Relaxed structures: K3In2Br5

Films of K3In2Br5 with (110) faces were cut to different thicknesses. Each has the bulk's composition, and bare surfaces. Indices refer to the conventional cell of the ordered crystal (I4/mmm). On the cubic axes of the simpler crystal in which K and In aren't told apart, (110) is of the type {100}. The in-plane lattice was held at the bulk's, and all atoms relaxed.

The (110) surface of K3In2Br5 (I4/mmm), 6.5 Å film, relaxed in HSE06:
20
Lattice="17.0216 -0.0034 0 -1.308 6.547 0 0 0 16.2588" pbc="T T F"
In 3.27 0.653 6.441
In 12.444 5.89 6.441
Br 0 0 6.467
Br 6.566 1.312 6.453
Br 9.148 5.232 6.453
K 9.822 1.962 6.551
K -0.654 3.273 6.562
K 5.891 4.581 6.551
Br 13.098 2.617 6.793
Br 2.615 3.927 6.793
Br 3.269 0.653 9.466
Br 12.444 5.89 9.466
K 0 0 9.697
K 6.545 1.308 9.708
K 9.168 5.236 9.708
Br 9.802 1.958 9.805
In 13.098 2.617 9.818
Br -0.654 3.273 9.792
In 2.616 3.927 9.818
Br 5.912 4.585 9.805

The (110) surface of K3In2Br5 (I4/mmm), 6.5 Å film, relaxed in PBEsol:
20
Lattice="16.6336 0.0001 0 -1.2769 6.3912 0 0 0 16.2588" pbc="T T F"
Br 0 0 6.519
In 3.184 0.636 6.502
Br 6.39 1.277 6.492
Br 8.967 5.115 6.492
In 12.173 5.755 6.502
K 9.603 1.919 6.558
K -0.638 3.196 6.553
K 5.753 4.473 6.558
Br 12.802 2.558 6.771
Br 2.555 3.834 6.771
Br 3.193 0.638 9.488
Br 12.163 5.753 9.488
K 0 0 9.706
K 6.392 1.277 9.701
Br -0.638 3.196 9.74
K 8.965 5.114 9.701
Br 9.605 1.919 9.767
In 12.811 2.56 9.757
In 2.545 3.832 9.757
Br 5.751 4.472 9.767

The (110) surface of K3In2Br5 (I4/mmm), 6.5 Å film, relaxed in r2SCAN:
20
Lattice="16.8689 -0.0015 0 -1.2956 6.4847 0 0 0 16.2588" pbc="T T F"
In 3.238 0.647 6.412
In 12.335 5.836 6.412
Br 0 0 6.507
Br 6.504 1.299 6.484
K 9.741 1.946 6.543
K -0.648 3.242 6.546
K 5.832 4.537 6.543
Br 9.07 5.184 6.484
Br 12.982 2.594 6.87
Br 2.591 3.889 6.87
Br 3.239 0.647 9.389
Br 12.334 5.836 9.389
K 0 0 9.713
K 6.48 1.295 9.716
K 9.093 5.188 9.716
Br 9.717 1.941 9.775
In 12.983 2.594 9.847
Br -0.648 3.242 9.752
In 2.591 3.889 9.847
Br 5.856 4.542 9.775

The (110) surface of K3In2Br5 (I4/mmm), 9.8 Å film, relaxed in HSE06:
30
Lattice="17.0216 -0.0034 0 -1.308 6.547 0 0 0 19.5177" pbc="T T F"
Br 0 0 6.498
In 3.27 0.653 6.506
Br 6.548 1.308 6.46
K 9.841 1.966 6.478
Br 13.104 2.618 6.457
K -0.654 3.273 6.466
Br 2.61 3.926 6.457
K 5.872 4.577 6.478
Br 9.165 5.235 6.46
In 12.444 5.89 6.506
K 0 0 9.759
Br 3.276 0.655 9.759
K 6.556 1.31 9.759
Br 9.814 1.961 9.759
In 13.103 2.618 9.759
Br -0.654 3.273 9.759
In 2.61 3.926 9.759
Br 5.9 4.583 9.759
K 9.157 5.234 9.759
Br 12.437 5.889 9.759
Br 0 0 13.019
In 3.27 0.653 13.012
K 9.841 1.966 13.04
K 5.872 4.577 13.04
In 12.444 5.89 13.012
Br 6.548 1.308 13.058
Br 13.104 2.618 13.061
K -0.654 3.273 13.051
Br 2.61 3.926 13.061
Br 9.165 5.235 13.058

The (110) surface of K3In2Br5 (I4/mmm), 9.8 Å film, relaxed in PBEsol:
30
Lattice="16.6336 0.0001 0 -1.2769 6.3912 0 0 0 19.5177" pbc="T T F"
Br 6.38 1.275 6.52
K 9.623 1.923 6.526
Br 12.808 2.559 6.539
K -0.638 3.196 6.515
Br 2.549 3.832 6.539
K 5.733 4.469 6.526
Br 8.977 5.117 6.52
Br 0 0 6.555
In 3.185 0.636 6.614
In 12.171 5.755 6.614
K 0 0 9.759
Br 3.2 0.639 9.759
K 6.405 1.28 9.759
Br 9.612 1.92 9.759
In 12.814 2.56 9.759
Br -0.638 3.196 9.759
In 2.542 3.831 9.759
Br 5.745 4.471 9.759
K 8.951 5.112 9.759
Br 12.157 5.752 9.759
In 3.185 0.636 12.903
In 12.171 5.755 12.903
Br 0 0 12.963
Br 6.38 1.275 12.998
K 9.623 1.923 12.992
Br 12.808 2.559 12.978
K -0.638 3.196 13.002
Br 2.549 3.832 12.978
K 5.733 4.469 12.992
Br 8.977 5.117 12.998

The (110) surface of K3In2Br5 (I4/mmm), 9.8 Å film, relaxed in r2SCAN:
30
Lattice="16.8689 -0.0015 0 -1.2956 6.4847 0 0 0 19.5177" pbc="T T F"
Br 0 0 6.539
In 3.24 0.647 6.543
Br 6.491 1.297 6.498
K 9.757 1.949 6.494
Br 12.988 2.595 6.494
K -0.648 3.242 6.481
Br 2.585 3.888 6.494
K 5.817 4.534 6.494
Br 9.082 5.186 6.498
In 12.333 5.836 6.543
K 0 0 9.759
Br 3.247 0.649 9.759
K 6.497 1.298 9.759
Br 9.727 1.943 9.759
In 12.986 2.594 9.759
Br -0.648 3.242 9.759
In 2.587 3.889 9.759
Br 5.847 4.54 9.759
K 9.076 5.185 9.759
Br 12.326 5.834 9.759
Br 0 0 12.979
In 3.24 0.647 12.974
Br 6.491 1.297 13.019
K 9.757 1.949 13.024
Br 12.988 2.595 13.023
K -0.648 3.242 13.037
Br 2.585 3.888 13.023
K 5.817 4.534 13.024
Br 9.082 5.186 13.019
In 12.333 5.836 12.974

The (110) surface of K3In2Br5 (I4/mmm), 13.0 Å film, relaxed in HSE06:
40
Lattice="17.0216 -0.0034 0 -1.308 6.547 0 0 0 22.7765" pbc="T T F"
In 3.264 0.652 6.302
In 12.45 5.892 6.302
Br 0 0 6.411
Br 6.571 1.313 6.405
Br 9.142 5.231 6.405
K 9.821 1.962 6.456
K -0.654 3.273 6.459
K 5.893 4.581 6.456
Br 13.101 2.617 6.593
Br 2.612 3.926 6.593
Br 3.263 0.652 9.332
Br 12.451 5.892 9.332
K 0 0 9.687
K 6.521 1.303 9.698
Br 9.816 1.961 9.742
In 13.095 2.616 9.667
Br -0.654 3.273 9.741
In 2.619 3.927 9.667
Br 5.898 4.582 9.742
K 9.192 5.241 9.698
Br 0 0 13.035
Br 6.552 1.309 13.034
Br 9.162 5.235 13.034
In 3.273 0.654 13.11
K 9.846 1.967 13.079
K -0.654 3.273 13.089
K 5.867 4.576 13.079
In 12.441 5.89 13.11
Br 13.105 2.618 13.444
Br 2.609 3.925 13.444
Br 3.267 0.653 16.183
Br 12.447 5.891 16.183
K 0 0 16.318
K 6.547 1.308 16.321
K 9.167 5.236 16.321
Br 9.796 1.957 16.371
Br -0.654 3.273 16.365
Br 5.917 4.586 16.371
In 13.104 2.618 16.474
In 2.61 3.926 16.474

The (110) surface of K3In2Br5 (I4/mmm), 13.0 Å film, relaxed in PBEsol:
40
Lattice="16.6336 0.0001 0 -1.2769 6.3912 0 0 0 22.7765" pbc="T T F"
Br 0 0 6.531
In 3.18 0.635 6.491
Br 6.396 1.278 6.504
K 9.611 1.92 6.532
K -0.638 3.196 6.533
K 5.746 4.471 6.532
Br 8.961 5.113 6.504
In 12.177 5.756 6.491
Br 12.806 2.559 6.697
Br 2.551 3.833 6.697
Br 3.188 0.637 9.497
Br 12.169 5.754 9.497
K 0 0 9.747
K 6.375 1.274 9.739
K 8.982 5.118 9.739
Br 9.611 1.92 9.767
In 12.807 2.559 9.761
Br -0.638 3.196 9.762
In 2.549 3.833 9.761
Br 5.746 4.471 9.767
Br 0 0 13.015
In 3.188 0.637 13.016
Br 6.384 1.276 13.009
K 9.621 1.922 13.038
K -0.638 3.196 13.029
K 5.736 4.469 13.038
Br 8.973 5.116 13.009
In 12.169 5.754 13.016
Br 12.807 2.559 13.279
Br 2.55 3.833 13.279
Br 3.189 0.637 16.079
Br 12.168 5.754 16.079
K 0 0 16.243
K 6.384 1.276 16.244
Br -0.638 3.196 16.246
K 8.972 5.116 16.244
Br 9.599 1.918 16.272
In 12.815 2.56 16.286
In 2.541 3.831 16.286
Br 5.757 4.473 16.272

The (110) surface of K3In2Br5 (I4/mmm), 13.0 Å film, relaxed in r2SCAN:
40
Lattice="16.8689 -0.0015 0 -1.2956 6.4847 0 0 0 22.7765" pbc="T T F"
In 3.233 0.646 6.282
In 12.34 5.837 6.282
Br 0 0 6.467
Br 6.508 1.3 6.459
K 9.738 1.946 6.486
K -0.648 3.242 6.489
K 5.835 4.538 6.486
Br 9.065 5.183 6.459
Br 12.984 2.594 6.715
Br 2.589 3.889 6.715
Br 3.229 0.645 9.252
Br 12.344 5.838 9.252
K 0 0 9.71
K 6.45 1.289 9.719
Br 9.722 1.942 9.749
In 12.976 2.592 9.73
Br -0.648 3.242 9.746
In 2.598 3.891 9.73
Br 5.851 4.541 9.749
K 9.123 5.195 9.719
Br 0 0 13.031
In 3.246 0.648 13.046
Br 6.499 1.298 13.027
Br 9.074 5.185 13.027
In 12.328 5.835 13.046
K 9.771 1.952 13.057
K -0.648 3.242 13.067
K 5.802 4.531 13.057
Br 12.992 2.596 13.524
Br 2.581 3.887 13.524
Br 3.237 0.647 16.062
Br 12.336 5.836 16.062
K 0 0 16.288
K 6.483 1.295 16.29
Br 9.713 1.941 16.317
Br -0.648 3.242 16.31
Br 5.861 4.543 16.317
K 9.09 5.188 16.29
In 12.988 2.595 16.495
In 2.585 3.888 16.495
